Relaxed structures from a DFT study of the gas-phase abstraction Ir(EtCp)(cod) + CH3 → Ir(cyclo[C(CHCH3)CHCHCHCH])(cod) + CH4; cod: 1,5-cyclooctadiene

They can include metastable forms and fragments. Learned potentials proposed many of the starting structures.

A free molecule (15 C, 20 H and 1 Ir atoms, doublet), relaxed in ωB97X-D3(BJ):
36
pbc="F F F"
Ir -0.158 -0.183 0.616
C 3.624 -1.417 -0.735
H 4.325 -1.187 0.088
H 3.339 -0.446 -1.185
H 4.174 -1.989 -1.496
C 2.421 -2.156 -0.249
H 2.072 -3.041 -0.788
C 1.624 -1.682 0.834
C 1.856 -0.52 1.64
H 2.703 0.158 1.545
C 0.795 -0.4 2.601
H 0.73 0.359 3.379
C -0.11 -1.497 2.417
H -0.98 -1.727 3.029
C 0.353 -2.231 1.278
H -0.104 -3.133 0.871
C -1.234 1.604 0.848
H -1.262 1.911 1.901
C 0.002 1.854 0.153
H 0.792 2.339 0.741
C 0.096 2.132 -1.339
H 1.164 2.105 -1.608
H -0.258 3.154 -1.576
C -0.653 1.073 -2.16
H -0.159 0.935 -3.135
H -1.677 1.403 -2.393
C -0.696 -0.265 -1.42
H -0.163 -1.083 -1.92
C -1.806 -0.652 -0.589
H -2.037 -1.724 -0.556
C -3.011 0.238 -0.325
H -3.603 -0.245 0.469
H -3.666 0.289 -1.215
C -2.592 1.639 0.144
H -2.554 2.345 -0.7
H -3.349 2.043 0.834

The reactants' complex (16 C, 24 H and 1 Ir atoms, doublet), relaxed in ωB97X-D3(BJ):
41
pbc="F F F"
Ir -0.096 0.656 0.597
C 2.912 -1.67 0.188
H 3.383 -2.569 -0.24
H 2.475 -1.078 -0.63
H 3.711 -1.067 0.649
C 1.839 -2.047 1.207
H 2.29 -2.631 2.029
H 1.091 -2.708 0.741
C 1.114 -0.868 1.797
C 1.634 0.429 2.052
H 2.646 0.766 1.832
C 0.587 1.24 2.618
H 0.693 2.276 2.939
C -0.583 0.428 2.767
H -1.527 0.726 3.219
C -0.267 -0.854 2.207
H -0.937 -1.711 2.14
C -0.675 2.495 -0.245
H -0.75 3.275 0.522
C 0.659 2.151 -0.663
H 1.472 2.708 -0.18
C 1.009 1.65 -2.056
H 2.058 1.315 -2.027
H 0.967 2.473 -2.795
C 0.118 0.471 -2.474
H 0.681 -0.209 -3.132
H -0.741 0.815 -3.073
C -0.38 -0.301 -1.25
H -0.043 -1.345 -1.205
C -1.65 -0.022 -0.626
H -2.169 -0.881 -0.182
C -2.591 1.079 -1.089
H -3.392 1.159 -0.336
H -3.085 0.803 -2.04
C -1.87 2.429 -1.199
H -1.532 2.616 -2.231
H -2.569 3.248 -0.965
C -1.614 -3.806 0.288
H -0.944 -4.602 0.618
H -2.534 -3.604 0.842
H -1.389 -3.236 -0.615
